Relaxed crystal structures

TaCN3 (R32), relaxed in r2SCAN+rVV10:
{"group": "R32", "cell": {"a": 4.584, "c": 7.966}, "sites": [["Ta", "3a", 0, 0, 0], ["C", "3b", 0, 0, 0.5], ["N", "9e", 0.704, 0, 0.5]]}

TaCN3 (C2/m), relaxed in r2SCAN+rVV10:
{"group": "C2/m", "cell": {"a": 10.816, "b": 4.036, "c": 6.228, "beta": 102.55}, "sites": [["Ta", "4i", 0.1477, 0, 0.9257], ["N", "4i", 0.3272, 0, 0.0747], ["N", "4i", 0.0646, 0, 0.1996], ["C", "4i", 0.1108, 0, 0.4013], ["N", "4i", 0.1502, 0, 0.595]]}

TaCN3 (P42/m), relaxed in r2SCAN+rVV10:
{"group": "P4_2/m", "cell": {"a": 9.243, "c": 3.17}, "sites": [["Ta", "4j", 0.1615, 0.1888, 0], ["N", "4j", 0.0359, 0.1876, 0.5], ["N", "4j", 0.3266, 0.1934, 0.5], ["C", "4j", 0.4608, 0.1857, 0.5], ["N", "4j", 0.5892, 0.1769, 0.5]]}

TaCN3 (Pm), relaxed in r2SCAN+rVV10:
{"group": "Pm", "cell": {"a": 3.751, "b": 3.383, "c": 5.11, "beta": 103.92}, "sites": [["Ta", "1a", 0.04, 0, 0], ["N", "1a", 0.4917, 0, -0.0818], ["N", "1b", 0.1052, 0.5, 0.2725], ["C", "1b", 1.0102, 0.5, 0.4895], ["N", "1b", 0.9239, 0.5, 0.7006]]}

TaCN3 (P-6m2), relaxed in r2SCAN+rVV10:
{"group": "P-6m2", "cell": {"a": 3.458, "c": 6.446}, "sites": [["Ta", "1a", 0, 0, 0], ["N", "1c", "1/3", "2/3", 0], ["C", "1b", 0, 0, 0.5], ["N", "2g", 0, 0, 0.312]]}

TaCN3 (P63/m), relaxed in r2SCAN+rVV10:
{"group": "P6_3/m", "cell": {"a": 10.832, "c": 3.137}, "sites": [["Ta", "6h", 0.2838, 0.3034, 0.25], ["N", "6h", 0.1562, 0.2677, 0.75], ["N", "6h", 0.435, 0.3625, 0.75], ["C", "6h", 0.5505, 0.3493, 0.75], ["N", "6h", 0.6817, 0.4667, 0.75]]}

TaCN3 (Pmn21), relaxed in r2SCAN+rVV10:
{"group": "Pmn2_1", "cell": {"a": 3.183, "b": 7.221, "c": 5.122}, "sites": [["Ta", "2a", 0, 0.1377, 0], ["N", "2a", 0, 0.96, 0.6838], ["N", "2a", 0, 0.3854, 0.2016], ["C", "2a", 0, 0.5492, 0.2316], ["N", "2a", 0, 0.7175, 0.2809]]}

TaCN3 (Cmc21), relaxed in r2SCAN+rVV10:
{"group": "Cmc2_1", "cell": {"a": 3.121, "b": 16.629, "c": 4.099}, "sites": [["Ta", "4a", 0, 0.6919, 0.855], ["N", "4a", 0, 0.7222, 0.3633], ["N", "4a", 0, 0.1131, 0.8817], ["C", "4a", 0, 0.0344, -0.0019], ["N", "4a", 0, 0.0321, 0.3245]]}

TaCN3 (P2/m), relaxed in r2SCAN+rVV10:
{"group": "P2/m", "cell": {"a": 9.996, "b": 4.049, "c": 27.452, "beta": 90.81}, "sites": [["Ta", "2m", 0.139, 0, 0.0218], ["Ta", "2n", 0.639, 0.5, 0.0219], ["Ta", "2m", 0.8086, 0, 0.0942], ["Ta", "2n", 0.3088, 0.5, 0.0941], ["Ta", "2m", 0.1519, 0, 0.1613], ["Ta", "2n", 0.6521, 0.5, 0.1615], ["Ta", "2m", 0.8632, 0, 0.2064], ["Ta", "2n", 0.3633, 0.5, 0.206], ["N", "2m", 0.2447, 0, 0.0946], ["N", "2n", 0.7447, 0.5, 0.0947], ["N", "2m", 0.9544, 0, 0.044], ["N", "2n", 0.4543, 0.5, 0.0439], ["N", "2m", 0.9615, 0, 0.1398], ["N", "2n", 0.4617, 0.5, 0.1396], ["N", "2m", 0.688, 0, 0.0274], ["N", "2n", 0.188, 0.5, 0.0273], ["N", "2m", 0.686, 0, 0.16], ["N", "2n", 0.1861, 0.5, 0.1598], ["N", "2m", 0.3317, 0, 0.2066], ["N", "2n", 0.8316, 0.5, 0.2067], ["N", "2m", 0.0639, 0, 0.2356], ["N", "2n", 0.5638, 0.5, 0.2358], ["N", "2m", -0.0076, 0, 0.2701], ["N", "2n", 0.4916, 0.5, 0.27], ["N", "2m", 0.7301, 0, 0.2764], ["N", "2n", 0.2309, 0.5, 0.2755], ["N", "2m", 0.6918, 0, 0.3136], ["N", "2n", 0.1933, 0.5, 0.3129], ["N", "2m", 0.3214, 0, 0.3859], ["N", "2n", 0.8966, 0.5, 0.3597], ["N", "2m", 0.4308, 0, 0.3851], ["N", "2n", 0.9669, 0.5, 0.3906], ["C", "2k", 0, 0.1688, 0.5], ["C", "2l", 0.5, 0.1689, 0.5], ["C", "4o", 0.25, 0.1689, 0.5005], ["C", "4o", 0.125, 0.3312, 0.5002], ["C", "4o", 0.375, 0.3312, 0.5005]]}

TaCN3 (C2/m), relaxed in r2SCAN+rVV10:
{"group": "C2/m", "cell": {"a": 12.526, "b": 2.998, "c": 8.559, "beta": 112.75}, "sites": [["Ta", "4i", 0.3403, 0, 0.1555], ["N", "4i", 0.2714, 0, 0.8934], ["N", "4i", 0.913, 0, 0.3701], ["N", "4i", 0.9583, 0, 0.107], ["C", "2a", 0, 0, 0], ["C", "2c", 0, 0, 0.5]]}

TaCN3 (R-3), relaxed in r2SCAN+rVV10:
{"group": "R-3", "cell": {"a": 18.523, "c": 3.137}, "sites": [["Ta", "18f", 0.1973, 0.1083, 0.7405], ["N", "18f", 0.1422, 0.1265, 0.2572], ["N", "18f", 0.2688, 0.0955, 0.2924], ["C", "18f", 0.3026, 0.0474, 0.3332], ["N", "18f", 0.2548, 0.9654, 0.1932]]}

TaCN3 (Pnma), relaxed in r2SCAN+rVV10:
{"group": "Pnma", "cell": {"a": 8.086, "b": 3.819, "c": 15.842}, "sites": [["Ta", "4c", 0.163, 0.25, 0.0275], ["Ta", "4c", 0.2964, 0.25, 0.3731], ["C", "4c", 0.1236, 0.25, 0.2249], ["C", "4c", 0.4024, 0.25, 0.1718], ["N", "4c", 0.0443, 0.25, 0.1529], ["N", "4c", 0.0637, 0.25, 0.3054], ["N", "4c", 0.2465, 0.25, 0.903], ["N", "4c", 0.2918, 0.25, 0.2368], ["N", "4c", 0.3609, 0.25, 0.0927], ["N", "4c", 0.3878, 0.25, 0.4978]]}
